Relaxed crystal structures

K2Na4Co2O5 (P42/mnm), relaxed in r2SCAN+U:
{"group": "P4_2/mnm", "cell": {"a": 6.289, "c": 10.316}, "sites": [["K", "4f", 0.3042, 0.3042, 0], ["Na", "4d", 0, 0.5, 0.25], ["Na", "4e", 0, 0, 0.2207], ["Co", "4g", 0.2139, 0.7861, 0], ["O", "2a", 0, 0, 0], ["O", "8j", 0.2158, 0.2158, 0.3358]]}

K2Na2Li2Co2O5 (P42/mnm), relaxed in r2SCAN+U:
{"group": "P4_2/mnm", "cell": {"a": 6.14, "c": 10.006}, "sites": [["K", "4f", 0.2989, 0.2989, 0], ["Li", "4d", 0, 0.5, 0.25], ["Na", "4e", 0, 0, 0.223], ["Co", "4g", 0.216, 0.784, 0], ["O", "2a", 0, 0, 0], ["O", "8j", 0.2247, 0.2247, 0.3269]]}

Na4Cu2Co2O5 (P42/mnm), relaxed in r2SCAN+U:
{"group": "P4_2/mnm", "cell": {"a": 6.37, "c": 8.602}, "sites": [["Na", "4f", 0.2502, 0.2502, 0], ["Na", "4d", 0, 0.5, 0.25], ["Cu", "4e", 0, 0, 0.2981], ["Co", "4g", 0.2151, 0.7849, 0], ["O", "2a", 0, 0, 0], ["O", "8j", 0.2052, 0.2052, 0.3038]]}

K2Na2Li2Co2O5 (P42/mnm), relaxed in r2SCAN+U:
{"group": "P4_2/mnm", "cell": {"a": 6.289, "c": 9.057}, "sites": [["K", "4f", 0.3028, 0.3028, 0], ["Na", "4d", 0, 0.5, 0.25], ["Li", "4e", 0, 0, 0.2196], ["Co", "4g", 0.218, 0.782, 0], ["O", "2a", 0, 0, 0], ["O", "8j", 0.1942, 0.1942, 0.3202]]}

K4Na2Co2O5 (P42/mnm), relaxed in r2SCAN+U:
{"group": "P4_2/mnm", "cell": {"a": 6.38, "c": 11.623}, "sites": [["K", "4f", 0.3106, 0.3106, 0], ["Na", "4d", 0, 0.5, 0.25], ["K", "4e", 0, 0, 0.2198], ["Co", "4g", 0.2099, 0.7901, 0], ["O", "2a", 0, 0, 0], ["O", "8j", 0.2169, 0.2169, 0.3543]]}

Na2Li4Co2O5 (Pmn21), relaxed in r2SCAN+U:
{"group": "Pmn2_1", "cell": {"a": 9.113, "b": 6.025, "c": 5.36}, "sites": [["Na", "2a", 0, 0.0895, 0], ["Na", "2a", 0, 0.3696, 0.497], ["Li", "2a", 0, 0.5293, 0.0621], ["Li", "2a", 0, 0.95, 0.5401], ["Li", "4b", 0.241, 0.1355, 0.3158], ["Co", "4b", 0.217, 0.6759, 0.3129], ["O", "2a", 0, 0.7649, 0.2768], ["O", "4b", 0.1653, 0.0985, 0.6451], ["O", "4b", 0.1765, 0.3838, 0.1287]]}

Na2Li4Mg2O5 (P42/mnm), relaxed in r2SCAN+U:
{"group": "P4_2/mnm", "cell": {"a": 5.475, "c": 9.495}, "sites": [["Na", "4f", 0.3087, 0.3087, 0], ["Li", "4d", 0, 0.5, 0.25], ["Mg", "4e", 0, 0, 0.208], ["Li", "4g", 0.2224, 0.7776, 0], ["O", "2a", 0, 0, 0], ["O", "8j", 0.2107, 0.2107, 0.3199]]}

Na4Li2Co2O5 (P42/mnm), relaxed in r2SCAN+U:
{"group": "P4_2/mnm", "cell": {"a": 5.795, "c": 10.408}, "sites": [["Na", "4f", 0.2851, 0.2851, 0], ["Li", "4d", 0, 0.5, 0.25], ["Na", "4e", 0, 0, 0.217], ["Co", "4g", 0.2303, 0.7697, 0], ["O", "2a", 0, 0, 0], ["O", "8j", 0.2194, 0.2194, 0.3328]]}

Na4Li2Co2O5 (P42/mnm), relaxed in HSE06:
{"group": "P4_2/mnm", "cell": {"a": 5.805, "c": 10.439}, "sites": [["Na", "4f", 0.2851, 0.2851, 0], ["Li", "4d", 0, 0.5, 0.25], ["Na", "4e", 0, 0, 0.2175], ["Co", "4g", 0.2293, 0.7707, 0], ["O", "2a", 0, 0, 0], ["O", "8j", 0.2183, 0.2183, 0.3347]]}

Na6Co2O5 (P42/mnm), relaxed in r2SCAN+U:
{"group": "P4_2/mnm", "cell": {"a": 5.965, "c": 10.731}, "sites": [["Na", "4f", 0.2951, 0.2951, 0], ["Na", "4d", 0, 0.5, 0.25], ["Na", "4e", 0, 0, 0.2155], ["Co", "4g", 0.2263, 0.7737, 0], ["O", "2a", 0, 0, 0], ["O", "8j", 0.2091, 0.2091, 0.3413]]}
